Relaxed surfaces of MgSb2S4 (C2/m)

Miller indices refer to the conventional cell with roughly a = 12.8 Å, b = 3.8 Å, c = 15.2 Å, beta = 113.9°. A slab's termination, or an adsorbate's site, needn't be the most stable one. Unless it was free, the lattice is the bulk crystal's, which may come from another functional.

A (001) slab (2 Mg, 8 S and 4 Sb atoms), relaxed in r2SCAN+rVV10 with the first 4 atoms held:
14
Lattice="3.7964 0 0 1.8982 6.3281 0 0 0 26.0869" pbc="T T F"
Sb 1.898 3.524 11.334
S 3.796 5.139 11.988
S 1.898 1.892 14.209
Sb 3.796 0.238 14.759
S 1.898 0.676 7.159
Sb 3.796 2.281 7.751
S 1.898 4.394 9.033
Mg 3.796 6.072 9.561
S 3.796 1.475 10.062
S 3.796 4.535 16.076
Mg 1.898 2.794 16.597
S 3.796 1.074 17.07
Sb 3.796 5.336 18.385
S 1.898 3.723 18.98

A (101) slab (6 Mg, 24 S and 12 Sb atoms), relaxed in r2SCAN+rVV10:
42
Lattice="3.7964 0 0 0 23.7615 0 0 0 27.744" pbc="T T F"
Sb 1.898 21.377 7.374
S 0 23.008 7.756
S 1.898 9.347 8.454
S 0 12.663 8.578
S 1.898 20.47 9.552
Sb 1.898 7.384 9.761
Mg 0 10.438 9.825
Sb 1.898 13.509 10.074
Mg 0 22.061 10.256
S 1.898 0.048 10.866
Sb 0 2.422 10.946
S 0 8.081 11.298
S 1.898 11.417 11.339
S 1.898 4.101 11.396
S 0 14.37 12.382
S 1.898 17.587 12.572
S 0 21.493 12.729
Sb 1.898 23.136 13.231
S 0 1.78 13.3
Sb 0 12.285 13.668
Mg 1.898 3.466 13.872
Mg 1.898 15.346 13.872
Sb 0 18.408 14.076
S 0 5.151 14.444
Sb 1.898 7.557 14.513
S 0 9.2 15.015
S 1.898 13.106 15.172
S 0 16.323 15.362
S 1.898 2.83 16.348
S 1.898 19.276 16.405
S 0 22.612 16.446
Sb 0 4.51 16.798
S 1.898 6.884 16.878
Mg 0 8.632 17.488
Sb 1.898 17.184 17.67
Mg 0 20.255 17.919
Sb 1.898 23.309 17.983
S 1.898 10.222 18.192
S 0 18.03 19.166
S 1.898 21.346 19.29
S 0 7.685 19.988
Sb 1.898 9.316 20.37

A (20-3) slab (6 Mg, 24 S and 12 Sb atoms), relaxed in r2SCAN+rVV10 with the first 25 atoms held:
42
Lattice="3.7964 0 0 -1.8982 18.7144 0 0 0 30.8771" pbc="T T F"
S 1.898 0.666 11.755
Sb 0 6.124 11.888
Sb 0 10.705 11.89
Mg 1.898 3.051 12.623
S 0 15.673 12.583
S 1.898 9.144 12.662
Sb 1.898 14.112 13.355
Sb 1.898 18.693 13.357
S 1.898 5.436 13.49
S 0 11.835 14.091
S 0 2.275 14.257
Mg 1.898 10.306 14.988
S 0 18.338 15.718
S 0 8.778 15.885
S 1.898 15.176 16.485
Sb 1.898 1.92 16.618
Sb 1.898 6.501 16.62
S 1.898 11.469 17.313
S 0 4.94 17.392
Mg 1.898 17.562 17.353
Sb 0 9.908 18.085
Sb 0 14.489 18.087
S 0 1.232 18.22
S 1.898 7.631 18.821
S 0 16.785 18.987
Sb 1.898 14.8 7.313
S -0.001 13.256 7.956
S 1.898 16.045 9.315
Mg -0.001 14.603 10.275
S -0.001 3.951 10.962
S 1.898 12.968 11.167
Mg 0 6.018 19.686
S 1.898 14.206 20.517
S 1.898 4.54 20.64
S 0 11.071 21.263
Sb 1.898 16.522 21.338
S 0 7.287 22.083
Mg 0 13.569 22.237
Sb 1.898 5.715 22.676
Sb 1.898 10.617 22.877
S 0 15.98 22.979
S 1.898 12.776 23.816
